Relaxed structures from a DFT study of these cases:
- bis(ethylcyclopentadienyl)ruthenium adsorbed on a full inhibitor layer of acetylacetone (enol) (bound by Hacac → C5H7O2* + ½ H2; 3.4 per nm²) on bare TiN(100)
- the reaction [C5H7O2]* + Ru(EtCp)2 → EtCp* + [C5H7O2]Ru(EtCp)* (Ru(EtCp)2 = bis(ethylcyclopentadienyl)ruthenium) at a full inhibitor layer of acetylacetone (enol) (bound by Hacac → C5H7O2* + ½ H2; 3.4 per nm²) on bare TiN(100)
- bis(ethylcyclopentadienyl)ruthenium adsorbed on a full inhibitor layer of acetylacetone (enol) (bound by Hacac → C5H7O2* + ½ H2; 3.4 per nm²), less one molecule per cell, on bare TiN(100)
- the reaction Ru(EtCp)2 → C14H17Ru* + H* (by C-H scission, on the surface's metal atoms; Ru(EtCp)2 = bis(ethylcyclopentadienyl)ruthenium) at a full inhibitor layer of acetylacetone (enol) (bound by Hacac → C5H7O2* + ½ H2; 3.4 per nm²), less one molecule per cell, on bare TiN(100)
- the reaction [C5H7O2]* + Ru(EtCp)2 → EtCp* + [C5H7O2]Ru(EtCp)* (Ru(EtCp)2 = bis(ethylcyclopentadienyl)ruthenium) at a full inhibitor layer of acetylacetone (enol) (bound by Hacac → C5H7O2* + ½ H2; 3.4 per nm²), less one molecule per cell, on bare TiN(100)

They can include metastable forms and reference structures, such as a clean host or a free molecule. Learned potentials proposed many of the starting structures, and made any amorphous part.

A slab (C44H60N80O12RuTi80), relaxed in r2SCAN+rVV10 with the first 80 atoms held:
277
Lattice="13.3585 0 0 0 13.3585 0 0 0 30" pbc="T T F"
N 0 0 6
N 6.679 0 6
Ti 4.676 0.668 6
Ti 11.355 0.668 6
N 2.672 1.336 6
N 9.351 1.336 6
Ti 0.668 2.004 6
Ti 7.347 2.004 6
N 5.343 2.672 6
N 12.023 2.672 6
Ti 3.34 3.34 6
Ti 10.019 3.34 6
N 1.336 4.008 6
N 8.015 4.008 6
Ti 6.011 4.676 6
Ti 12.691 4.676 6
N 4.008 5.343 6
N 10.687 5.343 6
Ti 2.004 6.011 6
Ti 8.683 6.011 6
N 0 6.679 6
N 6.679 6.679 6
Ti 4.676 7.347 6
Ti 11.355 7.347 6
N 2.672 8.015 6
N 9.351 8.015 6
Ti 0.668 8.683 6
Ti 7.347 8.683 6
N 5.343 9.351 6
N 12.023 9.351 6
Ti 3.34 10.019 6
Ti 10.019 10.019 6
N 1.336 10.687 6
N 8.015 10.687 6
Ti 6.011 11.355 6
Ti 12.691 11.355 6
N 4.008 12.023 6
N 10.687 12.023 6
Ti 2.004 12.691 6
Ti 8.683 12.691 6
Ti 0 0 8.112
Ti 6.679 0 8.112
N 4.676 0.668 8.112
N 11.355 0.668 8.112
Ti 2.672 1.336 8.112
Ti 9.351 1.336 8.112
N 0.668 2.004 8.112
N 7.347 2.004 8.112
Ti 5.343 2.672 8.112
Ti 12.023 2.672 8.112
N 3.34 3.34 8.112
N 10.019 3.34 8.112
Ti 1.336 4.008 8.112
Ti 8.015 4.008 8.112
N 6.011 4.676 8.112
N 12.691 4.676 8.112
Ti 4.008 5.343 8.112
Ti 10.687 5.343 8.112
N 2.004 6.011 8.112
N 8.683 6.011 8.112
Ti 0 6.679 8.112
Ti 6.679 6.679 8.112
N 4.676 7.347 8.112
N 11.355 7.347 8.112
Ti 2.672 8.015 8.112
Ti 9.351 8.015 8.112
N 0.668 8.683 8.112
N 7.347 8.683 8.112
Ti 5.343 9.351 8.112
Ti 12.023 9.351 8.112
N 3.34 10.019 8.112
N 10.019 10.019 8.112
Ti 1.336 10.687 8.112
Ti 8.015 10.687 8.112
N 6.011 11.355 8.112
N 12.691 11.355 8.112
Ti 4.008 12.023 8.112
Ti 10.687 12.023 8.112
N 2.004 12.691 8.112
N 8.683 12.691 8.112
N -0.001 0.002 10.241
N 6.678 0.003 10.242
Ti 4.643 0.658 10.216
Ti 11.321 0.658 10.216
Ti 0.698 2.007 10.23
Ti 7.377 2.008 10.232
N 5.344 2.672 10.235
N 12.023 2.672 10.236
Ti 3.308 3.339 10.228
Ti 9.985 3.34 10.23
Ti 6.047 4.685 10.221
Ti 12.725 4.686 10.221
N 4.009 5.342 10.24
N 10.688 5.342 10.242
Ti 1.981 6.021 10.227
Ti 8.661 6.019 10.229
Ti 4.67 7.353 10.231
Ti 11.349 7.353 10.233
Ti 0.693 8.665 10.225
Ti 7.374 8.667 10.224
N 5.343 9.352 10.241
N 12.022 9.351 10.242
Ti 3.311 10.033 10.223
Ti 9.991 10.034 10.224
Ti 12.694 11.35 10.232
Ti 6.015 11.35 10.232
Ti 2.026 12.68 10.225
Ti 8.704 12.681 10.225
N 2.673 1.332 10.259
N 9.351 1.333 10.26
N 1.335 4.01 10.266
N 8.015 4.01 10.27
N 6.672 6.685 10.259
N 13.351 6.685 10.261
N 2.677 8.015 10.262
N 9.357 8.015 10.263
N 1.329 10.686 10.261
N 8.009 10.687 10.261
N 4.015 12.016 10.258
N 10.694 12.017 10.259
Ti 5.348 2.671 12.208
Ti 12.028 2.671 12.206
Ti 4.008 5.353 12.215
Ti 10.686 5.351 12.218
Ti 5.342 9.352 12.22
Ti 12.022 9.352 12.222
Ti 0.001 13.351 12.22
Ti 6.68 13.352 12.223
N 4.702 0.671 12.304
N 11.381 0.673 12.308
N 3.355 3.346 12.337
N 10.033 3.346 12.344
N 5.986 4.67 12.324
N 12.666 4.669 12.325
N 2.018 6.009 12.303
N 8.696 6.007 12.308
N 4.672 7.349 12.323
N 11.351 7.348 12.327
N 0.654 8.69 12.299
N 7.333 8.692 12.297
N 3.352 10.014 12.293
N 10.032 10.016 12.295
N 6.014 11.357 12.327
N 12.694 11.357 12.327
N 1.989 12.693 12.305
N 8.668 12.694 12.304
Ti 2.665 1.34 12.389
Ti 9.343 1.342 12.39
N 0.652 1.992 12.363
N 7.33 1.992 12.361
Ti 1.338 4.012 12.418
Ti 8.01 4.012 12.432
Ti 0.002 6.676 12.411
Ti 6.682 6.678 12.407
Ti 2.671 8.02 12.429
Ti 9.35 8.022 12.428
Ti 1.329 10.682 12.421
Ti 8.008 10.683 12.423
Ti 4 12.029 12.396
Ti 10.68 12.03 12.397
O 2.954 1.158 14.372
O 9.606 1.166 14.373
O 1.212 4.124 14.396
O 7.868 4.091 14.425
O 6.639 6.713 14.362
O 13.317 6.706 14.382
O 2.669 8.046 14.38
O 9.346 8.055 14.379
O 1.393 10.655 14.37
O 8.072 10.66 14.373
O 4.105 11.918 14.394
O 10.785 11.942 14.394
H 5.125 3.138 14.791
H 11.684 3.185 14.874
C 3.929 1.397 15.155
C 10.54 1.405 15.201
H 3.439 3.486 15.172
H 9.995 3.476 15.258
C 4.276 2.833 15.421
C 10.847 2.845 15.501
C 0.635 4.06 15.528
C 4.613 12.378 15.462
C 11.269 12.394 15.476
H 0.384 1.947 15.568
C 7.337 4.095 15.581
C 6.427 6.436 15.579
C 13.111 6.407 15.594
C 2.583 8.238 15.632
C 9.27 8.247 15.631
C 1.73 10.608 15.592
C 8.409 10.614 15.596
C 4.674 0.386 15.782
C 11.286 0.396 15.828
H 7.477 1.969 15.765
H 5.204 8.155 15.932
H 5.833 10.693 15.93
H 12.519 10.722 15.912
H 0.817 12.515 15.929
H 7.461 12.499 15.942
H 10.302 6.413 16.038
H 11.916 8.135 15.99
C 13.324 5.127 16.14
H 3.638 6.419 16.066
C 0.736 2.739 16.235
C 6.654 5.177 16.154
C 2.222 9.456 16.227
C 8.91 9.465 16.229
H 1.781 2.512 16.443
C 7.516 2.848 16.41
H 4.603 2.995 16.448
C 5.982 7.583 16.44
C 5.119 11.352 16.43
C 11.799 11.363 16.426
C 1.566 11.872 16.39
C 8.23 11.875 16.396
H 2.504 12.433 16.39
H 9.153 12.46 16.384
H 11.173 2.995 16.531
C 2.867 7.051 16.511
C 9.558 7.059 16.508
C 12.682 7.535 16.486
H 5.301 0.678 16.617
H 1.968 6.435 16.593
H 8.649 6.463 16.62
H 0.181 8.195 16.643
H 6.83 8.261 16.574
H 11.886 0.678 16.685
H 4.275 10.723 16.724
H 10.966 10.717 16.717
H 8.505 2.856 16.879
H 0.169 2.717 17.166
H 6.773 2.78 17.205
H 6.336 5.048 17.181
H 12.987 4.97 17.159
H 2.314 9.507 17.307
H 9.003 9.515 17.308
H 5.572 11.793 17.314
H 12.25 11.799 17.314
H 5.632 7.26 17.419
H 1.299 11.666 17.427
H 7.981 11.665 17.437
H 12.321 7.189 17.453
H 3.164 7.352 17.515
H 9.894 7.355 17.501
H 2.783 0.934 17.743
H 2.325 4.136 18.133
C 3.229 3.805 18.624
C 2.678 1.248 18.788
H 4.398 5.706 18.809
H 1.628 1.525 18.917
C 3.533 2.458 19.015
C 4.333 4.642 18.976
H 0.427 3.549 19.513
H 2.324 12.608 19.54
H 4.025 13.049 19.478
C 4.838 2.48 19.61
C 5.329 3.822 19.589
C 3.024 0.072 19.691
H 5.359 1.627 20.018
H 12.229 2.887 20.047
H 6.284 4.155 19.968
C 13.101 3.464 20.359
H 12.759 4.47 20.609
H 2.992 0.366 20.742
Ru 3.501 3.75 20.776
H 0.68 1.764 21.3
H 1.379 5.639 21.397
C 0.44 2.804 21.543
C 2.003 4.89 21.861
C 1.696 3.494 21.975
H 13.106 2.763 22.393
C 3.282 5.125 22.453
H 3.786 6.077 22.516
C 2.802 2.877 22.645
H 2.877 1.827 22.889
C 3.777 3.878 22.939
H 4.721 3.719 23.438

A slab (C44H60N80O12RuTi80), relaxed in r2SCAN+rVV10 with the first 80 atoms held:
277
Lattice="13.3585 0 0 0 13.3585 0 0 0 30" pbc="T T F"
N 0 0 6
N 6.679 0 6
Ti 4.676 0.668 6
Ti 11.355 0.668 6
N 2.672 1.336 6
N 9.351 1.336 6
Ti 0.668 2.004 6
Ti 7.347 2.004 6
N 5.343 2.672 6
N 12.023 2.672 6
Ti 3.34 3.34 6
Ti 10.019 3.34 6
N 1.336 4.008 6
N 8.015 4.008 6
Ti 6.011 4.676 6
Ti 12.691 4.676 6
N 4.008 5.343 6
N 10.687 5.343 6
Ti 2.004 6.011 6
Ti 8.683 6.011 6
N 0 6.679 6
N 6.679 6.679 6
Ti 4.676 7.347 6
Ti 11.355 7.347 6
N 2.672 8.015 6
N 9.351 8.015 6
Ti 0.668 8.683 6
Ti 7.347 8.683 6
N 5.343 9.351 6
N 12.023 9.351 6
Ti 3.34 10.019 6
Ti 10.019 10.019 6
N 1.336 10.687 6
N 8.015 10.687 6
Ti 6.011 11.355 6
Ti 12.691 11.355 6
N 4.008 12.023 6
N 10.687 12.023 6
Ti 2.004 12.691 6
Ti 8.683 12.691 6
Ti 0 0 8.112
Ti 6.679 0 8.112
N 4.676 0.668 8.112
N 11.355 0.668 8.112
Ti 2.672 1.336 8.112
Ti 9.351 1.336 8.112
N 0.668 2.004 8.112
N 7.347 2.004 8.112
Ti 5.343 2.672 8.112
Ti 12.023 2.672 8.112
N 3.34 3.34 8.112
N 10.019 3.34 8.112
Ti 1.336 4.008 8.112
Ti 8.015 4.008 8.112
N 6.011 4.676 8.112
N 12.691 4.676 8.112
Ti 4.008 5.343 8.112
Ti 10.687 5.343 8.112
N 2.004 6.011 8.112
N 8.683 6.011 8.112
Ti 0 6.679 8.112
Ti 6.679 6.679 8.112
N 4.676 7.347 8.112
N 11.355 7.347 8.112
Ti 2.672 8.015 8.112
Ti 9.351 8.015 8.112
N 0.668 8.683 8.112
N 7.347 8.683 8.112
Ti 5.343 9.351 8.112
Ti 12.023 9.351 8.112
N 3.34 10.019 8.112
N 10.019 10.019 8.112
Ti 1.336 10.687 8.112
Ti 8.015 10.687 8.112
N 6.011 11.355 8.112
N 12.691 11.355 8.112
Ti 4.008 12.023 8.112
Ti 10.687 12.023 8.112
N 2.004 12.691 8.112
N 8.683 12.691 8.112
N -0.001 0.003 10.24
N 6.679 0.003 10.241
Ti 4.642 0.658 10.215
Ti 11.321 0.658 10.216
Ti 0.699 2.009 10.231
Ti 7.378 2.008 10.232
N 5.344 2.672 10.236
N 12.023 2.672 10.237
Ti 3.308 3.339 10.229
Ti 9.986 3.339 10.23
Ti 6.047 4.686 10.222
Ti 12.726 4.686 10.222
N 4.009 5.342 10.241
N 10.688 5.341 10.242
Ti 1.981 6.019 10.229
Ti 8.66 6.019 10.23
Ti 4.67 7.353 10.232
Ti 11.348 7.352 10.233
Ti 0.693 8.665 10.223
Ti 7.373 8.665 10.225
N 5.343 9.351 10.241
N 12.021 9.351 10.241
Ti 3.312 10.033 10.221
Ti 9.991 10.033 10.224
Ti 6.016 11.35 10.231
Ti 12.693 11.35 10.23
Ti 2.026 12.682 10.223
Ti 8.705 12.68 10.225
N 2.672 1.333 10.26
N 9.351 1.333 10.26
N 1.336 4.011 10.268
N 8.015 4.01 10.27
N 6.672 6.685 10.261
N 13.351 6.684 10.261
N 2.676 8.015 10.262
N 9.356 8.015 10.264
N 1.328 10.687 10.259
N 8.008 10.687 10.262
N 4.015 12.016 10.255
N 10.694 12.017 10.258
Ti 5.349 2.67 12.207
Ti 12.028 2.671 12.207
Ti 4.007 5.353 12.217
Ti 10.686 5.352 12.218
Ti 5.342 9.353 12.22
Ti 12.021 9.352 12.221
Ti 0.003 13.352 12.218
Ti 6.681 13.351 12.22
N 4.701 0.67 12.304
N 11.382 0.672 12.306
N 3.356 3.346 12.341
N 10.034 3.346 12.342
N 5.987 4.669 12.326
N 12.667 4.669 12.327
N 2.018 6.009 12.307
N 8.696 6.007 12.31
N 4.67 7.35 12.325
N 11.351 7.348 12.327
N 0.652 8.692 12.296
N 7.332 8.692 12.3
N 3.35 10.016 12.287
N 10.03 10.016 12.294
N 6.015 11.357 12.325
N 12.693 11.358 12.323
N 1.989 12.696 12.302
N 8.669 12.695 12.305
Ti 2.666 1.34 12.39
Ti 9.345 1.341 12.391
N 0.652 1.991 12.363
N 7.33 1.991 12.362
Ti 1.336 4.011 12.427
Ti 8.011 4.012 12.43
Ti 0.003 6.676 12.41
Ti 6.681 6.676 12.411
Ti 2.669 8.025 12.427
Ti 9.349 8.021 12.431
Ti 1.326 10.686 12.416
Ti 8.008 10.684 12.424
Ti 3.999 12.028 12.389
Ti 10.68 12.029 12.398
O 2.951 1.164 14.377
O 9.621 1.168 14.376
O 1.22 4.096 14.415
O 7.882 4.079 14.422
O 6.633 6.698 14.372
O 13.325 6.698 14.375
O 2.656 8.087 14.372
O 9.346 8.059 14.382
O 1.378 10.68 14.361
O 8.07 10.666 14.373
O 4.102 11.897 14.388
O 10.789 11.931 14.396
H 5.13 3.146 14.867
H 11.779 3.15 14.856
C 3.931 1.387 15.159
C 10.577 1.403 15.182
H 3.436 3.475 15.232
H 10.083 3.49 15.195
C 4.617 12.361 15.449
C 4.271 2.818 15.47
C 10.915 2.841 15.462
C 11.281 12.386 15.473
C 0.677 4.071 15.565
C 7.377 4.089 15.59
C 6.451 6.428 15.595
C 13.126 6.413 15.592
C 2.578 8.281 15.624
C 9.274 8.257 15.634
C 1.718 10.643 15.583
C 8.41 10.622 15.595
H 0.647 1.94 15.683
C 4.688 0.372 15.759
C 11.317 0.392 15.812
H 7.383 1.961 15.783
H 5.25 8.16 15.941
H 5.843 10.684 15.944
H 12.517 10.706 15.931
H 0.763 12.526 15.936
H 7.462 12.507 15.941
H 10.32 6.432 16.044
H 3.619 6.459 16.018
H 11.924 8.141 15.966
C 13.356 5.145 16.155
C 6.71 5.174 16.173
C 2.213 9.497 16.221
C 8.911 9.475 16.229
C 0.833 2.791 16.343
H 2.47 12.502 16.321
C 7.557 2.838 16.411
C 5.12 11.344 16.429
C 11.799 11.358 16.433
C 1.552 11.912 16.371
C 8.235 11.886 16.392
H 9.156 12.472 16.371
H 4.582 2.934 16.51
H 11.219 2.997 16.498
C 2.879 7.101 16.5
C 9.575 7.075 16.515
C 12.691 7.549 16.47
C 6.001 7.566 16.464
H 5.33 0.657 16.583
H 1.978 6.496 16.63
H 8.671 6.474 16.634
H 0.188 8.214 16.622
H 6.856 8.227 16.639
H 11.932 0.677 16.658
H 1.863 2.687 16.696
H 4.274 10.715 16.717
H 10.958 10.722 16.724
H 8.589 2.767 16.765
H 0.169 2.749 17.206
H 13.038 5.011 17.182
H 6.441 5.06 17.216
H 6.896 2.827 17.278
H 2.309 9.548 17.3
H 9.007 9.527 17.308
H 5.559 11.795 17.317
H 12.247 11.797 17.322
H 5.612 7.231 17.424
H 12.329 7.214 17.441
H 1.338 11.711 17.422
H 7.993 11.679 17.435
H 3.227 7.394 17.489
H 9.915 7.379 17.505
H 4.298 4.796 17.651
H 2.977 0.887 18.007
H 1.827 4.224 18.544
H 5.566 1.431 18.591
H 0.655 0.421 18.677
C 3.952 4.907 18.666
C 2.785 0.576 19.038
C 2.643 4.603 19.141
H 2.96 12.85 19.055
C 1.336 0.859 19.409
H 1.157 1.936 19.443
C 5.129 1.576 19.567
H 5.732 5.762 19.728
C 4.706 5.427 19.761
C 3.787 1.236 19.93
Ru 4.098 3.384 20.22
H 1.083 0.446 20.388
C 2.575 4.923 20.534
C 5.795 2.105 20.712
H 6.82 2.441 20.754
C 3.858 5.437 20.911
H 0.73 4.007 21.01
C 3.635 1.559 21.317
H 0.764 5.737 21.277
C 1.355 4.819 21.393
C 4.868 2.096 21.797
H 2.742 1.409 21.904
H 4.139 5.778 21.895
H 5.069 2.423 22.806
C 1.65 4.594 22.87
H 2.26 3.699 23.005
H 2.194 5.437 23.299
H 0.727 4.474 23.438

A slab (C44H60N80O12RuTi80), relaxed in r2SCAN+rVV10 with the first 80 atoms held:
277
Lattice="13.3585 0 0 0 13.3585 0 0 0 30" pbc="T T F"
N 0 0 6
N 6.679 0 6
Ti 4.676 0.668 6
Ti 11.355 0.668 6
N 2.672 1.336 6
N 9.351 1.336 6
Ti 0.668 2.004 6
Ti 7.347 2.004 6
N 5.343 2.672 6
N 12.023 2.672 6
Ti 3.34 3.34 6
Ti 10.019 3.34 6
N 1.336 4.008 6
N 8.015 4.008 6
Ti 6.011 4.676 6
Ti 12.691 4.676 6
N 4.008 5.343 6
N 10.687 5.343 6
Ti 2.004 6.011 6
Ti 8.683 6.011 6
N 0 6.679 6
N 6.679 6.679 6
Ti 4.676 7.347 6
Ti 11.355 7.347 6
N 2.672 8.015 6
N 9.351 8.015 6
Ti 0.668 8.683 6
Ti 7.347 8.683 6
N 5.343 9.351 6
N 12.023 9.351 6
Ti 3.34 10.019 6
Ti 10.019 10.019 6
N 1.336 10.687 6
N 8.015 10.687 6
Ti 6.011 11.355 6
Ti 12.691 11.355 6
N 4.008 12.023 6
N 10.687 12.023 6
Ti 2.004 12.691 6
Ti 8.683 12.691 6
Ti 0 0 8.112
Ti 6.679 0 8.112
N 4.676 0.668 8.112
N 11.355 0.668 8.112
Ti 2.672 1.336 8.112
Ti 9.351 1.336 8.112
N 0.668 2.004 8.112
N 7.347 2.004 8.112
Ti 5.343 2.672 8.112
Ti 12.023 2.672 8.112
N 3.34 3.34 8.112
N 10.019 3.34 8.112
Ti 1.336 4.008 8.112
Ti 8.015 4.008 8.112
N 6.011 4.676 8.112
N 12.691 4.676 8.112
Ti 4.008 5.343 8.112
Ti 10.687 5.343 8.112
N 2.004 6.011 8.112
N 8.683 6.011 8.112
Ti 0 6.679 8.112
Ti 6.679 6.679 8.112
N 4.676 7.347 8.112
N 11.355 7.347 8.112
Ti 2.672 8.015 8.112
Ti 9.351 8.015 8.112
N 0.668 8.683 8.112
N 7.347 8.683 8.112
Ti 5.343 9.351 8.112
Ti 12.023 9.351 8.112
N 3.34 10.019 8.112
N 10.019 10.019 8.112
Ti 1.336 10.687 8.112
Ti 8.015 10.687 8.112
N 6.011 11.355 8.112
N 12.691 11.355 8.112
Ti 4.008 12.023 8.112
Ti 10.687 12.023 8.112
N 2.004 12.691 8.112
N 8.683 12.691 8.112
N 6.678 0.002 10.241
N 13.357 0.002 10.241
Ti 4.64 0.658 10.221
Ti 11.319 0.658 10.222
Ti 0.7 2.004 10.229
Ti 7.38 2.004 10.229
N 5.343 2.672 10.236
N 12.022 2.671 10.235
Ti 3.309 3.335 10.231
Ti 9.988 3.335 10.233
Ti 6.046 4.686 10.216
Ti 12.724 4.686 10.216
N 4.008 5.341 10.241
N 10.688 5.341 10.241
Ti 1.982 6.021 10.224
Ti 8.661 6.022 10.226
Ti 4.673 7.352 10.23
Ti 11.35 7.352 10.232
Ti 0.696 8.669 10.222
Ti 7.375 8.668 10.224
N 5.344 9.351 10.241
N 12.023 9.351 10.241
Ti 3.314 10.037 10.224
Ti 9.993 10.036 10.226
Ti 6.017 11.35 10.232
Ti 12.696 11.349 10.232
Ti 2.027 12.683 10.228
Ti 8.706 12.683 10.229
N 2.672 1.333 10.269
N 9.352 1.333 10.27
N 1.336 4.011 10.259
N 8.015 4.011 10.261
N 6.672 6.685 10.258
N 13.351 6.686 10.257
N 2.679 8.016 10.259
N 9.358 8.015 10.263
N 1.331 10.687 10.262
N 8.01 10.687 10.264
N 4.015 12.018 10.261
N 10.694 12.017 10.261
Ti 5.338 2.674 12.207
Ti 12.018 2.673 12.207
Ti 4.004 5.351 12.22
Ti 10.686 5.35 12.222
Ti 12.024 9.35 12.221
Ti 5.345 9.35 12.221
Ti 0.001 13.349 12.216
Ti 6.68 13.35 12.217
N 4.7 0.675 12.325
N 11.379 0.674 12.325
N 0.653 1.998 12.338
N 7.332 1.997 12.341
N 5.985 4.672 12.305
N 12.665 4.673 12.303
N 2.019 6.006 12.303
N 8.697 6.007 12.306
N 4.673 7.345 12.324
N 11.351 7.345 12.327
N 0.657 8.687 12.291
N 7.336 8.687 12.294
N 3.354 10.011 12.298
N 10.033 10.01 12.3
N 6.015 11.354 12.326
N 12.695 11.353 12.325
N 1.99 12.694 12.306
N 8.67 12.695 12.309
Ti 2.673 1.333 12.43
Ti 9.354 1.331 12.43
N 3.356 3.352 12.363
N 10.036 3.352 12.364
Ti 1.343 4.003 12.388
Ti 8.021 4.001 12.393
Ti 0.009 6.674 12.392
Ti 6.686 6.673 12.397
Ti 2.68 8.018 12.416
Ti 9.358 8.018 12.427
Ti 1.338 10.68 12.427
Ti 8.017 10.681 12.429
Ti 4.005 12.027 12.411
Ti 10.685 12.026 12.411
O 2.791 1.248 14.415
O 9.481 1.253 14.423
O 1.048 4.184 14.374
O 7.736 4.169 14.378
O 6.579 6.774 14.393
O 13.261 6.794 14.393
O 2.624 8.022 14.363
O 9.295 8.035 14.379
O 1.342 10.641 14.375
O 8.019 10.644 14.379
O 4.045 12.009 14.372
O 10.731 12.005 14.373
H 5.575 2.188 14.829
H 12.209 2.217 14.762
C 0.062 3.951 15.143
H 7.261 1.85 15.211
H 0.532 1.855 15.156
C 6.769 3.938 15.173
C 13.058 2.514 15.397
C 6.425 2.502 15.454
C 6.073 6.317 15.463
C 12.744 6.331 15.455
C 3.314 1.265 15.576
C 9.999 1.258 15.585
C 2.271 8.064 15.58
C 8.949 8.083 15.6
C 1.415 10.433 15.625
C 8.088 10.45 15.632
C 4.232 12.285 15.593
C 10.925 12.281 15.593
H 3.464 3.385 15.737
H 9.967 3.386 15.759
C 6.025 4.951 15.795
C 12.674 4.961 15.766
H 3.171 6.148 15.917
H 4.827 7.989 15.919
H 11.52 8.014 15.933
H 9.893 6.198 15.959
H 5.438 10.558 15.954
H 12.128 10.55 15.952
H 7.04 12.274 16.037
H 0.38 12.259 16.054
C 3.987 0.187 16.165
C 10.683 0.182 16.166
C 1.771 9.211 16.214
C 8.447 9.233 16.23
H 12.714 2.353 16.418
C 3.149 2.54 16.357
C 9.803 2.514 16.395
H 1.491 6.248 16.408
H 8.196 6.237 16.38
C 2.433 6.801 16.382
C 9.118 6.821 16.403
C 5.55 7.342 16.422
C 12.237 7.352 16.426
H 6.094 2.354 16.483
C 4.67 11.143 16.464
C 11.362 11.138 16.462
C 1.119 11.605 16.517
C 7.79 11.636 16.507
H 2.094 2.712 16.58
H 5.402 4.666 16.634
H 12.033 4.671 16.592
H 3.817 10.474 16.611
H 10.506 10.472 16.612
H 8.694 12.241 16.617
H 8.769 2.574 16.744
H 6.386 7.984 16.712
H 13.082 7.978 16.724
H 2.026 12.201 16.651
H 4.286 0.313 17.199
H 10.977 0.305 17.202
H 3.702 2.534 17.296
H 10.458 2.548 17.265
H 5.104 6.9 17.31
H 11.787 6.903 17.309
H 1.667 9.154 17.291
H 8.346 9.182 17.308
H 2.719 7.019 17.411
H 9.355 7.032 17.447
H 5.032 11.473 17.436
H 11.726 11.465 17.435
H 0.775 11.29 17.502
H 7.458 11.339 17.501
H 0.963 1.038 17.779
H 0.826 4.46 17.989
H 13.019 0.042 18.424
H 12.425 2.469 18.648
C 0.42 0.779 18.689
C 1.233 4.165 18.947
H 1.144 7.703 19.177
C 13.146 2.013 19.334
H 2.812 5.71 19.334
H 13.064 8.716 19.277
H 1.129 0.306 19.372
H 1.289 9.419 19.605
C 0.807 3.036 19.72
C 2.279 4.829 19.658
H 11.812 6.651 19.7
C 0.68 8.521 19.731
H 12.581 1.713 20.221
C 12.168 6.275 20.647
C 1.606 3.01 20.909
C 2.509 4.115 20.874
H 10.927 4.433 20.946
Ru 0.455 4.857 20.861
C 0.551 8.159 21.204
C 11.697 5.099 21.307
C 13.188 6.873 21.456
H 3.237 4.365 21.629
H 1.531 2.276 21.698
H 1.543 8.095 21.66
H 0.026 8.967 21.731
C 12.421 4.962 22.53
C 13.338 6.053 22.619
H 12.296 4.175 23.258
H 0.67 6.238 23.428
